Relaxed surfaces of Y2Ge2SnPb (Pmmn)

Miller indices refer to the conventional cell with roughly a = 4.2 Å, b = 4.0 Å, c = 17.7 Å. A slab's termination, or an adsorbate's site, needn't be the most stable one. Unless it was free, the lattice is the bulk crystal's, which may come from another functional.

A (001) slab (16 Ge, 8 Pb, 8 Sn and 16 Y atoms), relaxed in r2SCAN with the first 24 atoms held:
48
Lattice="0 8.3287 0 -8.0958 -4.1643 0 0 0 30.9807" pbc="T T F"
Pb -6.072 0 6.652
Pb -2.024 0 6.652
Pb -6.072 4.164 6.652
Pb -2.024 4.164 6.652
Sn -4.048 -2.082 7.979
Sn -4.048 2.082 7.979
Sn 0 2.082 7.979
Sn 0 6.247 7.979
Y -6.072 0 9.989
Y -2.024 0 9.989
Y -6.072 4.164 9.989
Y -2.024 4.164 9.989
Ge -4.048 -2.082 10.719
Ge -4.048 2.082 10.719
Ge 0 2.082 10.719
Ge 0 6.247 10.719
Ge -6.072 -2.082 12.523
Ge -6.072 2.082 12.523
Ge -2.024 2.082 12.523
Ge -2.024 6.247 12.523
Y -4.048 0 13.014
Y 0 0 13.014
Y -4.048 4.164 13.014
Y 0 4.164 13.014
Y -6.072 -2.08 15.463
Y -6.072 2.08 15.46
Y -2.024 2.082 15.461
Y -2.024 6.247 15.461
Ge -4.046 0 15.956
Ge -8.094 4.164 15.954
Ge -4.049 4.164 15.954
Ge -0.002 4.165 15.956
Ge -6.072 -0.001 17.765
Ge -2.025 -0.001 17.76
Ge -6.072 4.162 17.756
Ge -2.023 4.164 17.76
Y -4.048 -2.083 18.489
Y -4.047 2.082 18.487
Y 0 2.081 18.489
Y -0.001 6.246 18.487
Sn -6.072 -0.011 20.507
Sn -2.027 0.002 20.503
Sn -6.072 4.169 20.497
Sn -2.021 4.167 20.503
Pb -8.09 2.086 21.827
Pb -4.054 2.086 21.827
Pb -0.001 2.078 21.829
Pb -4.047 6.242 21.829

A (001) slab with O added as an adsorbate (16 Ge, 1 O, 8 Pb, 8 Sn and 16 Y atoms), relaxed in HSE06+D4 with the first 24 atoms held:
49
Lattice="0 8.3287 0 -8.0958 -4.1643 0 0 0 30.9807" pbc="T T F"
Pb -6.072 0 6.652
Pb -2.024 0 6.652
Pb -6.072 4.164 6.652
Pb -2.024 4.164 6.652
Sn -4.048 -2.082 7.979
Sn -4.048 2.082 7.979
Sn 0 2.082 7.979
Sn 0 6.247 7.979
Y -6.072 0 9.989
Y -2.024 0 9.989
Y -6.072 4.164 9.989
Y -2.024 4.164 9.989
Ge -4.048 -2.082 10.719
Ge -4.048 2.082 10.719
Ge 0 2.082 10.719
Ge 0 6.247 10.719
Ge -6.072 -2.082 12.523
Ge -6.072 2.082 12.523
Ge -2.024 2.082 12.523
Ge -2.024 6.247 12.523
Y -4.048 0 13.014
Y 0 0 13.014
Y -4.048 4.164 13.014
Y 0 4.164 13.014
Y -6.072 -2.104 15.399
Y -6.072 2.104 15.449
Y -2.035 2.071 15.428
Y -2.013 6.236 15.428
Ge -8.088 -0.003 15.912
Ge -4.056 -0.003 15.912
Ge -8.088 -4.161 15.969
Ge -4.056 4.168 15.969
Ge -6.072 -0.011 17.577
Ge -2.016 -0.026 17.667
Ge -2.032 4.138 17.667
Ge -6.072 4.131 17.873
Y -8.076 -2.061 18.384
Y -4.067 -2.061 18.384
Y -8.094 2.034 18.476
Y -4.049 2.034 18.476
Sn -6.072 -0.104 20.25
Sn -1.787 0.236 20.375
Sn -2.261 4.4 20.375
Sn -6.072 3.129 20.798
Pb -7.865 -1.994 21.828
Pb -4.279 -1.994 21.828
O -6.072 4.948 21.757
Pb -3.544 2.118 22.042
Pb -0.504 6.282 22.042
